Relaxed structures from a DFT study of a free-standing 0.95 nm diameter [110] nanowire of MoSi2 (I4/mmm); 24 atoms per repeat

They can include metastable forms, forms that only their symmetry keeps from distorting, and reference structures, such as a clean host or a free molecule. Many lattices were held, and may come from another functional.

A wire (8 Mo and 16 Si atoms), relaxed in PBEsol:
24
Lattice="4.5302 0 0 0 19.6 0 0 -9.8 16.9741" pbc="T F F"
Si 3.973 2.976 4.757
Si 1.699 6.836 4.763
Si 2.123 3.857 5.833
Si 4.385 5.948 5.838
Si 0.115 1.201 6.149
Si 2.379 8.603 6.158
Mo 2.358 1.692 7.169
Mo 0.031 3.819 7.195
Mo 2.293 5.983 7.196
Mo 0.091 8.111 7.176
Si 0.084 1.552 8.502
Si 2.312 3.77 8.482
Si 0.045 6.029 8.485
Si 2.346 8.248 8.51
Si 0.054 3.784 9.748
Si 2.317 6.013 9.75
Si 2.326 1.569 9.766
Si 0.057 8.228 9.773
Mo 0.056 1.633 10.932
Mo 2.317 8.161 10.939
Mo 2.321 3.821 11.059
Mo 0.054 5.974 11.061
Si 0.062 3.651 12.222
Si 2.325 6.141 12.225

A wire (8 Mo and 16 Si atoms), relaxed in PBEsol:
24
Lattice="4.5302 0 0 0 19.6 0 0 -9.8 16.9741" pbc="T F F"
Si 0 3.163 4.731
Si 2.265 6.637 4.731
Si 2.265 3.84 5.798
Si 0 5.96 5.798
Si 0 1.238 6.151
Si 2.265 8.562 6.151
Mo 2.265 1.698 7.184
Mo 0 3.842 7.205
Mo 2.265 5.958 7.205
Mo 0 8.102 7.184
Si 0 1.559 8.51
Si 2.265 3.764 8.492
Si 0 6.036 8.492
Si 2.265 8.241 8.51
Si 2.265 1.561 9.775
Si 0 3.788 9.761
Si 2.265 6.012 9.761
Si 0 8.239 9.775
Mo 0 1.63 10.938
Mo 2.265 8.17 10.938
Mo 2.265 3.825 11.071
Mo 0 5.975 11.072
Si 0 3.652 12.226
Si 2.265 6.148 12.226

A wire (8 Mo and 16 Si atoms, spin-polarized), relaxed in r2SCAN:
24
Lattice="4.5302 0 0 0 19.6 0 0 -9.8 16.9741" pbc="T F F"
Si 3.923 2.87 4.771
Si 1.657 6.939 4.777
Si 2.142 3.815 5.854
Si 4.406 5.991 5.857
Si 0.114 1.135 6.173
Si 2.378 8.671 6.182
Mo 2.36 1.657 7.172
Mo 0.034 3.811 7.174
Mo 2.299 5.992 7.176
Mo 0.094 8.147 7.18
Si 0.087 1.539 8.505
Si 2.315 3.758 8.474
Si 0.049 6.042 8.477
Si 2.35 8.261 8.514
Si 0.059 3.776 9.736
Si 2.324 6.021 9.739
Si 2.324 1.564 9.763
Si 0.058 8.233 9.771
Mo 0.057 1.614 10.933
Mo 2.321 8.18 10.941
Mo 2.323 3.818 11.046
Mo 0.058 5.976 11.048
Si 0.064 3.63 12.212
Si 2.328 6.161 12.215
